Relaxed point defects in SbAsP2In4 (C2)

Each is one defect in a periodic cell, named by the atoms that it adds and removes. Nearby atoms may have rearranged, and its site needn't be the most stable one. Unless it was free, the lattice is the bulk crystal's, which may come from another functional.

P in place of one In atom (As6In23P13Sb6, charge -6), loosely relaxed in r2SCAN+rVV10:
48
Lattice="6.7979 -9.1422 0.0028 -6.7979 -9.1422 -0.0028 5.4664 0 -10.8819" pbc="T T T"
In 5.498 -4.424 -10.777
P 4.921 -14.978 -10.674
P 2.74 -14.716 -10.178
P 3.445 -9.217 -10.217
P 3.399 -3.077 -10.238
In 8.986 -8.1 -9.997
In 1.548 -4.774 -9.784
In 1.497 -10.818 -9.625
Sb -0.682 -9.226 -8.907
Sb 6.395 -6.374 -8.934
Sb 6.239 -12.225 -8.846
In 4.057 -13.847 -8.159
In 4.108 -7.779 -8.105
In 4.064 -1.815 -8.083
As 8.94 -9.211 -7.501
As 2.091 -6.129 -7.541
As 2.081 -12.195 -7.413
In 0.024 -7.591 -6.774
In 6.815 -10.586 -6.663
In 6.846 -4.682 -6.71
P 4.753 -15.318 -6.175
P 4.79 -3.21 -6.087
P 4.8 -9.132 -5.999
In 2.649 -4.556 -5.456
In 2.765 -16.797 -5.416
In 2.771 -10.604 -5.434
P 0.703 -15.402 -4.777
P 0.739 -9.135 -4.841
P 0.701 -3.033 -4.766
In 5.463 -13.661 -4.343
In -1.29 -10.644 -4.23
In 5.667 -7.938 -3.657
As 3.372 -12.3 -3.48
As -3.483 -9.338 -3.457
As 3.46 -6.149 -3.511
In 1.514 -7.771 -2.786
In 1.513 -14.065 -2.738
In 0.668 -1.153 -2.712
Sb -0.687 -12.359 -2.079
Sb -0.632 -6.101 -2.105
In 4.499 -10.667 -1.617
In 3.583 -4.415 -1.519
In -2.767 -7.792 -1.401
P 2.171 -9.392 -0.937
P 1.779 -2.777 -0.815
P 2.06 -15.507 -0.706
Sb 6.158 -8.247 -0.534
In 0.061 -10.526 -0.078

P in place of one In atom (As6In23P13Sb6, charge -1, atomic moments summing to 0.5 μB), loosely relaxed in r2SCAN+rVV10:
48
Lattice="6.7979 -9.1422 0.0028 -6.7979 -9.1422 -0.0028 5.4664 0 -10.8819" pbc="T T T"
In 5.472 -4.35 -10.876
P 5.228 -16.086 -10.475
P 3.454 -9.148 -10.197
P 3.365 -3.072 -10.226
P 3.154 -15.34 -10.048
In 1.416 -10.603 -9.705
In 1.511 -4.791 -9.725
In 8.065 -7.818 -9.567
Sb -0.822 -8.947 -8.951
Sb 6.151 -12.311 -8.836
Sb 6.041 -6.098 -8.773
In 3.953 -1.657 -8.185
In 3.872 -13.799 -8.133
In 3.953 -7.8 -8.053
As 1.971 -12.043 -7.495
As 2.033 -6.104 -7.452
As 8.808 -9.18 -7.431
In 6.775 -10.659 -6.655
In -0.057 -7.505 -6.666
In 0.029 -13.624 -6.641
P 4.749 -3.037 -6.162
P 4.687 -15.19 -6.122
P 4.775 -9.163 -6.031
In 2.745 -16.722 -5.431
In 2.713 -10.581 -5.419
In 2.742 -4.509 -5.45
P 0.779 -15.213 -4.771
P 0.678 -9.137 -4.801
P 0.734 -3.047 -4.762
In 5.451 -13.605 -4.259
In -1.328 -10.659 -4.236
In 5.584 -7.585 -4.136
As 3.472 -6.126 -3.461
As 3.417 -12.158 -3.409
As -3.348 -9.19 -3.442
In 1.53 -7.774 -2.795
In 1.6 -13.958 -2.662
In 1.397 -1.596 -2.736
Sb -0.646 -12.331 -2.076
Sb -0.544 -6.063 -2.126
Sb 6.285 -8.885 -1.737
In -2.641 -7.694 -1.359
In 4.119 -10.655 -1.314
In 3.955 -4.741 -1.246
P 2.159 -15.483 -0.72
P 2.05 -9.22 -0.738
P 2.086 -3.053 -0.706
In -0.007 -10.566 -0.016

P in place of one In atom (As6In23P13Sb6, charge -3, atomic moments summing to 0.5 μB), loosely relaxed in r2SCAN+rVV10:
48
Lattice="6.7979 -9.1422 0.0028 -6.7979 -9.1422 -0.0028 5.4664 0 -10.8819" pbc="T T T"
In 5.479 -4.355 -10.873
P 5.08 -15.592 -10.514
P 3.445 -9.24 -10.219
P 3.398 -3.055 -10.204
P 3.008 -15.123 -10.06
In 1.535 -4.799 -9.749
In 1.332 -10.628 -9.629
In 8.152 -7.84 -9.595
Sb -0.814 -8.825 -9.153
Sb 6.183 -12.316 -8.836
Sb 6.077 -6.144 -8.786
In 4.143 -1.611 -8.2
In 3.915 -13.809 -8.092
In 3.977 -7.859 -8.103
As 2.061 -6.159 -7.502
As 2.029 -12.066 -7.448
As 8.885 -9.214 -7.444
In -0.037 -7.607 -6.756
In 6.809 -10.654 -6.675
In 0.071 -13.646 -6.647
P 4.779 -3.076 -6.161
P 4.735 -15.257 -6.129
P 4.792 -9.165 -6.028
In 2.77 -4.574 -5.509
In 2.77 -16.756 -5.428
In 2.732 -10.589 -5.387
P 0.789 -15.251 -4.775
P 0.7 -9.139 -4.785
P 0.756 -3.141 -4.842
In 5.466 -13.65 -4.281
In -1.318 -10.668 -4.236
In 5.606 -7.644 -4.084
As -3.401 -9.267 -3.451
As 3.477 -6.135 -3.48
As 3.444 -12.179 -3.394
In 1.543 -7.781 -2.767
In 1.148 -1.552 -2.83
In 1.605 -13.992 -2.661
Sb -0.656 -12.372 -2.091
Sb -0.568 -6.097 -2.108
Sb 6.369 -8.684 -1.579
In 4.293 -10.634 -1.359
In -2.679 -7.771 -1.364
In 3.812 -4.644 -1.297
P 1.992 -2.948 -0.759
P 2.159 -15.511 -0.719
P 2.121 -9.277 -0.749
In 0.029 -10.596 -0.044

One interstitial In atom (As16In65P32Sb16, charge +3), relaxed in r2SCAN+rVV10:
129
Lattice="-8.1295 -6.0948 -10.8875 13.5959 -6.0948 0.0056 -5.4664 -12.1897 10.8819" pbc="T T T"
In 1.49 -10.716 -9.616
In -5.286 -7.696 -9.61
Sb -0.65 -9.123 -8.816
Sb -7.442 -6.087 -8.829
In 4.031 -13.834 -8.119
In -2.792 -10.764 -8.137
As 2.089 -12.163 -7.473
As -4.739 -9.132 -7.458
In 6.819 -10.553 -6.675
In 0.011 -7.5 -6.651
In -6.775 -10.576 -6.637
In 0.081 -13.449 -6.429
P 4.757 -15.223 -6.109
P -2.072 -12.155 -6.108
P 4.745 -9.125 -6.143
P -2.052 -6.071 -6.125
In 2.716 -10.538 -5.46
In -4.047 -7.533 -5.479
In 2.763 -16.667 -5.413
In -4.061 -13.629 -5.416
P 0.719 -15.241 -4.76
P -6.075 -12.183 -4.776
P 0.703 -9.115 -4.784
P -6.083 -6.089 -4.825
In 5.39 -7.346 -4.464
In 5.459 -13.6 -4.268
In -1.325 -4.467 -4.282
In -1.354 -16.657 -4.204
In -8.132 -13.621 -4.241
In -1.35 -10.543 -4.232
As 3.367 -12.2 -3.498
As -3.433 -9.128 -3.454
As -3.361 -2.993 -3.46
As -3.41 -15.23 -3.431
As -10.205 -12.201 -3.444
As 3.367 -6.066 -3.434
In 8.344 -10.778 -2.899
In -5.317 -10.83 -2.754
In 1.434 -7.738 -2.772
In 1.465 -19.952 -2.74
In -5.339 -16.893 -2.743
In 1.442 -13.842 -2.731
Sb -7.519 -9.206 -2.161
Sb 6.056 -9.066 -2.176
Sb -0.67 -18.287 -2.063
Sb -7.482 -15.238 -2.073
Sb -0.701 -12.185 -2.08
Sb -0.7 -6.061 -2.08
In 3.806 -10.752 -1.373
In -2.83 -19.881 -1.289
In 3.943 -16.893 -1.282
In -9.628 -16.849 -1.291
In -2.835 -13.808 -1.284
In -2.761 -7.764 -1.313
In 10.792 -7.685 -1.29
In 3.987 -4.634 -1.29
P -4.715 -18.281 -0.691
P 2.08 -15.251 -0.7
P -11.517 -15.243 -0.691
P -4.724 -12.2 -0.689
P 2.028 -9.106 -0.689
P -4.732 -6.081 -0.691
P 8.898 -6.084 -0.706
P 2.09 -3.046 -0.695
In 0.002 -22.635 -0.009
In -6.793 -19.576 -0.01
In -0.008 -16.549 0.005
In 6.805 -13.791 0.011
In -6.797 -13.511 -0.003
In 6.798 -10.676 -0.006
In -0.026 -10.458 -0.011
In 6.801 -7.292 -0.002
In 0.033 -4.354 -0.002
P -2.072 -21.33 0.678
P -8.87 -18.282 0.685
P 4.725 -18.295 0.693
P -2.068 -15.232 0.689
P 4.732 -12.17 0.69
P -2.093 -9.148 0.712
P 11.561 -9.112 0.686
P 4.704 -6.081 0.702
In 2.828 -19.893 1.28
In -3.963 -16.835 1.277
In 2.76 -13.849 1.308
In -3.946 -10.8 1.29
In 2.821 -7.688 1.286
In 9.793 -10.763 1.377
Sb 0.688 -18.279 2.069
Sb -6.11 -15.235 2.07
Sb 0.685 -12.166 2.071
Sb 0.672 -6.09 2.079
Sb -6.081 -9.214 2.173
Sb 7.528 -9.08 2.17
In -1.479 -19.911 2.715
In -8.257 -16.884 2.734
In -1.458 -13.848 2.744
In 5.311 -16.927 2.759
In -1.443 -7.769 2.771
In 5.259 -10.783 2.911
As -3.4 -18.265 3.428
As -10.191 -15.225 3.419
As 3.423 -15.223 3.446
As -3.38 -12.192 3.447
As 3.357 -9.096 3.451
As -3.38 -6.117 3.496
In 1.336 -16.643 4.217
In -5.448 -13.62 4.233
In 8.145 -13.621 4.299
In 1.331 -10.58 4.271
P 6.086 -18.275 4.777
P -0.711 -15.215 4.766
P 6.084 -12.197 4.829
P -0.718 -9.137 4.788
In 4.071 -19.72 5.402
In -2.735 -16.652 5.407
In -2.727 -10.591 5.446
In 4.051 -13.637 5.474
P 2.08 -18.245 6.098
P -4.738 -15.218 6.104
P 2.055 -12.178 6.121
P -4.741 -9.147 6.126
In 6.786 -16.669 6.641
In -0.014 -13.606 6.63
As -2.065 -12.182 7.446
As 4.742 -15.231 7.455
In 2.796 -16.86 8.132
In -3.985 -13.845 8.124
Sb 0.655 -15.218 8.805
Sb -6.128 -12.185 8.803

Sb in place of one In atom (As16In63P32Sb17, charge +2), relaxed in r2SCAN+rVV10:
128
Lattice="-8.1295 -6.0948 -10.8875 13.5959 -6.0948 0.0056 -5.4664 -12.1897 10.8819" pbc="T T T"
In 1.483 -10.825 -9.587
In -5.229 -7.768 -9.636
Sb -0.623 -9.15 -8.813
Sb -7.424 -6.155 -8.761
In 3.924 -13.9 -8.115
In -2.788 -10.814 -8.14
As 2.056 -12.2 -7.423
As -4.734 -9.145 -7.441
In -0.012 -13.642 -6.631
In -6.787 -10.604 -6.637
In 6.823 -10.527 -6.58
In 0.021 -7.545 -6.624
P 4.759 -15.233 -6.102
P -2.06 -12.184 -6.109
P 4.735 -9.146 -6.093
P -2.044 -6.104 -6.104
In 2.727 -16.692 -5.439
In -4.067 -13.644 -5.445
In 2.728 -10.601 -5.417
In -4.052 -7.554 -5.432
P 0.718 -15.239 -4.766
P -6.077 -12.195 -4.765
P 0.721 -9.15 -4.764
P -6.077 -6.104 -4.782
In -1.357 -16.66 -4.261
In -8.136 -13.634 -4.254
In 5.45 -13.628 -4.222
In -1.345 -10.583 -4.242
In 5.453 -7.527 -4.232
In -1.33 -4.498 -4.242
As -3.42 -15.243 -3.435
As -10.192 -12.203 -3.426
As 3.392 -12.2 -3.428
As -3.407 -9.155 -3.435
As 3.383 -6.107 -3.445
As -3.387 -3.047 -3.443
In 1.429 -19.92 -2.791
In -5.338 -16.913 -2.744
In 1.457 -13.854 -2.746
In -5.333 -10.815 -2.744
In 8.263 -10.808 -2.742
In 1.464 -7.772 -2.742
Sb -0.684 -18.267 -2.074
Sb -7.501 -15.246 -2.062
Sb -0.69 -12.203 -2.073
Sb -7.483 -9.163 -2.069
Sb 6.112 -9.159 -2.074
Sb -0.688 -6.119 -2.074
In -2.815 -19.896 -1.355
In -9.604 -16.918 -1.3
In 3.964 -16.857 -1.272
In -2.835 -13.813 -1.291
In 3.962 -10.769 -1.279
In -2.837 -7.727 -1.283
In 3.97 -4.696 -1.295
In 10.703 -7.764 -1.241
P -4.704 -18.317 -0.683
P -11.547 -15.277 -0.69
P 2.077 -15.247 -0.688
P -4.728 -12.211 -0.686
P 2.074 -9.162 -0.683
P -4.729 -6.118 -0.695
P 8.854 -6.117 -0.694
P 2.069 -3.09 -0.687
Sb 0.006 -22.727 0.002
In -6.78 -19.627 -0.016
In -0.003 -16.53 -0.003
In -6.798 -13.514 0.007
In 6.789 -13.516 0.003
In -0.005 -10.469 -0.002
In 6.781 -7.437 0.007
In -0.003 -4.406 0.003
P -2.049 -21.375 0.677
P -8.851 -18.307 0.698
P 4.708 -18.317 0.7
P -2.08 -15.243 0.694
P 4.721 -12.203 0.697
P -2.078 -9.158 0.694
P 11.52 -9.183 0.701
P 4.718 -6.112 0.694
In -3.956 -16.857 1.285
In 2.827 -13.802 1.287
In -3.969 -10.761 1.283
In 9.61 -10.78 1.294
In 2.829 -7.724 1.292
In 2.818 -19.896 1.351
Sb 0.678 -18.271 2.069
Sb -6.111 -15.252 2.078
Sb 0.679 -12.198 2.076
Sb -6.127 -9.161 2.069
Sb 7.477 -9.157 2.08
Sb 0.68 -6.117 2.083
In -1.429 -19.929 2.788
In -8.242 -16.912 2.765
In 5.319 -16.901 2.763
In -1.468 -13.845 2.752
In 5.322 -10.804 2.753
In -1.473 -7.764 2.752
As -3.4 -18.301 3.428
As 3.389 -15.238 3.439
As -3.405 -12.191 3.435
As 3.395 -9.146 3.444
As -3.398 -6.099 3.44
As -10.175 -15.249 3.456
In -5.449 -13.625 4.244
In 8.128 -13.615 4.225
In 1.338 -10.578 4.242
In 1.337 -16.663 4.257
P 6.087 -18.28 4.796
P -0.729 -15.231 4.769
P 6.073 -12.182 4.774
P -0.721 -9.136 4.774
In -2.728 -16.691 5.438
In 4.051 -13.616 5.419
In -2.727 -10.589 5.417
In 4.069 -19.717 5.459
P 2.045 -18.287 6.106
P -4.75 -15.23 6.116
P 2.044 -12.179 6.115
P -4.738 -9.131 6.088
In 6.771 -16.594 6.594
In -0.001 -13.631 6.627
As 4.692 -15.239 7.425
As -2.069 -12.19 7.425
In 2.774 -16.911 8.129
In -3.931 -13.891 8.131
Sb 0.635 -15.25 8.806
Sb -6.181 -12.23 8.755

In in place of one P atom (As16In65P31Sb16, charge +4), relaxed in r2SCAN+rVV10:
128
Lattice="-8.1295 -6.0948 -10.8875 13.5959 -6.0948 0.0056 -5.4664 -12.1897 10.8819" pbc="T T T"
In 1.494 -10.783 -9.602
In -5.313 -7.71 -9.593
Sb 6.144 -12.193 -8.805
Sb -0.645 -9.158 -8.811
In 3.993 -13.846 -8.138
In -2.814 -10.794 -8.14
As 2.068 -12.185 -7.446
As -4.727 -9.134 -7.449
In 0.01 -13.616 -6.667
In -6.792 -10.559 -6.663
In 6.808 -10.587 -6.64
In -0.039 -7.572 -6.609
P 4.749 -15.221 -6.121
P -2.054 -12.184 -6.127
P 4.756 -9.135 -6.104
P -2.05 -6.075 -6.106
In 2.746 -16.677 -5.481
In -4.099 -13.604 -5.536
In 2.738 -10.589 -5.459
In -4.07 -7.532 -5.461
P 0.736 -15.224 -4.81
P -6.086 -12.178 -4.797
P 0.729 -9.153 -4.761
P -6.066 -6.077 -4.776
In -1.313 -16.649 -4.322
In -8.143 -13.615 -4.275
In 5.462 -13.601 -4.288
In -1.37 -10.557 -4.282
In 5.458 -7.539 -4.235
In -1.35 -4.477 -4.23
As -3.446 -15.289 -3.562
As 3.39 -18.272 -3.466
As 3.411 -12.175 -3.451
As -3.397 -9.121 -3.445
As 3.396 -6.121 -3.419
As -3.402 -3.052 -3.434
In 1.496 -19.943 -2.755
In -5.386 -16.9 -2.769
In 1.496 -13.851 -2.818
In -5.34 -10.769 -2.809
In 8.266 -10.801 -2.746
In 1.449 -7.766 -2.742
Sb -0.753 -18.293 -2.121
Sb -7.515 -15.238 -2.099
Sb 6.135 -15.194 -2.092
Sb -0.63 -12.186 -2.082
Sb 6.117 -9.153 -2.071
Sb -0.675 -6.097 -2.071
In -2.94 -13.64 -1.636
In -2.855 -19.966 -1.274
In 4.052 -16.882 -1.334
In -9.654 -16.842 -1.283
In 3.977 -10.761 -1.295
In -2.83 -7.691 -1.294
In 10.767 -7.725 -1.28
In 3.933 -4.686 -1.266
P -4.755 -18.334 -0.736
P -11.55 -15.23 -0.694
P 2.187 -15.199 -0.741
P -4.758 -12.166 -0.703
P 2.083 -9.165 -0.697
P -4.714 -6.093 -0.695
P 8.876 -6.123 -0.684
P 2.077 -3.056 -0.68
In 0.364 -16.771 -0.119
In -0.007 -22.674 -0.006
In -6.851 -19.63 0.016
In -6.828 -13.507 -0.043
In 6.817 -13.489 0.007
In -0.015 -10.417 -0.01
In 6.796 -7.417 -0.005
In -0.002 -4.356 -0.001
P -2.081 -21.366 0.693
P -8.888 -18.281 0.686
P 4.713 -18.282 0.691
In -2.035 -15.201 0.71
P 4.733 -12.192 0.686
P -2.074 -9.128 0.682
P 11.526 -9.147 0.698
P 4.728 -6.109 0.695
In 2.853 -19.917 1.273
In 2.893 -13.822 1.309
In 9.638 -10.751 1.283
In -3.952 -10.719 1.268
In 2.821 -7.696 1.262
In -4.247 -17.06 1.378
Sb 0.721 -12.193 2.023
Sb 0.659 -18.299 2.15
Sb -6.149 -15.176 2.09
Sb -6.12 -9.15 2.061
Sb 7.484 -9.146 2.066
Sb 0.686 -6.096 2.066
In -1.493 -19.999 2.749
In 5.344 -10.798 2.738
In -1.466 -7.73 2.742
In -8.297 -16.919 2.759
In 5.349 -16.905 2.759
In -1.343 -13.657 3.135
As 3.399 -21.309 3.444
As 10.196 -12.184 3.428
As 3.378 -9.165 3.392
As -3.404 -18.324 3.481
As 3.422 -15.243 3.452
As -3.436 -12.15 3.455
In 8.148 -13.615 4.224
In 1.392 -16.658 4.299
In -5.462 -13.621 4.311
In 1.326 -10.551 4.273
P 6.076 -18.274 4.784
P 6.081 -12.187 4.753
P -0.74 -9.131 4.754
P -0.698 -15.287 4.911
In 4.084 -13.632 5.446
In 4.079 -19.735 5.464
In -2.772 -16.706 5.498
In -2.734 -10.542 5.498
P 2.059 -18.3 6.126
P -4.749 -15.235 6.139
P 8.819 -15.204 6.118
P 2.048 -12.197 6.09
In 6.781 -16.671 6.651
In 0.009 -13.586 6.739
As 4.714 -15.243 7.44
As -2.088 -12.183 7.457
In 2.813 -16.924 8.143
In -4.009 -13.849 8.158
Sb 0.649 -15.293 8.839
Sb -6.159 -12.199 8.804
